Computed properties of KAlSeS (P-1)

This crystal was modelled from KAlS2 (C2/c; itself a constructed crystal) by replacing 50% of the S by Se in an ordered pattern, then rearranging the Se and S atoms into a pattern of space group P-1.

How was it computed?
We optimised the atoms and lattice with plane-wave HSE06 in VASP, keeping the symmetry. For comparison we relaxed it with r2SCAN (VASP) and the machine-learned potential PET-OMAD-S.

Computing times, on virtual CPUs of a shared Intel Xeon server
Method | k-points | One run
HSE06 (VASP) | 2×2×2 | 4.9 min on 6 CPUs
r2SCAN (VASP) | 4×4×4 | 5.1 min on 6 CPUs
SCAN (VASP) | 4×4×4 | 9.1 min on 4 CPUs
TM (VASP) | 4×4×4 | 30 min on 4 CPUs
PBE0 (VASP) | 2×2×2 | 3.1 min on 8 CPUs
PET-OMAD-S | n/a | under 1 s on 1 CPU
One run is the wall time to compute the 16-atom cell from scratch, at fixed geometry with those k-points, plus any analysis of its bands, orbitals and charges, which differs between methods. Semilocal runs correct the energies, forces and stresses of HSE06 (VASP) for a coarse k-mesh, and a single run's time leaves them out.

The formation energy's elemental references include the S8 molecule. The HSE06 k-mesh is coarse, which can put its gap about 0.05 eV off.

Where are the atoms?
The crystal is triclinic (P-1). Its primitive cell in POSCAR format:
KAlSeS
1.0
1.1387 -5.5306 5.1706
1.1102 5.5258 5.1714
-8.2205 0.0207 -0.0018
Al Se S K
4 4 4 4
Direct
0.1184 0.1255 0.6228
0.6199 0.6364 0.127
0.3816 0.3745 0.8772
0.8801 0.8636 0.373
0.1832 0.9524 0.3758
0.3168 0.5476 0.1242
0.2991 0.0684 0.8708
0.2009 0.4316 0.6292
0.6684 0.4675 0.891
0.8316 0.0325 0.609
0.7886 0.5773 0.36
0.7114 0.9227 0.14
0.4963 0.7606 0.6221
0.978 0.2623 0.1249
0.0037 0.7394 0.8779
0.522 0.2377 0.3751

What does the calculation predict?
Property | HSE06 | r2SCAN | PET-OMAD-S
Band gap (eV) | 3.99 | 3.58 | n/a
Formation energy (eV/atom) | −1.346 | −1.413 | −1.194
Volume per atom (Å³) | 29.37 | 28.46 | 27.68
Bulk modulus (GPa) | n/a | n/a | 17

In HSE06 the gap is nearly direct in this ordered cell. Local-orbital LDA in the program GPAW disagrees on the band gap, giving 2.56 eV.

What is known of its stability?
At 0 K, PET-OMAD-S finds no imaginary vibration at the zone centre.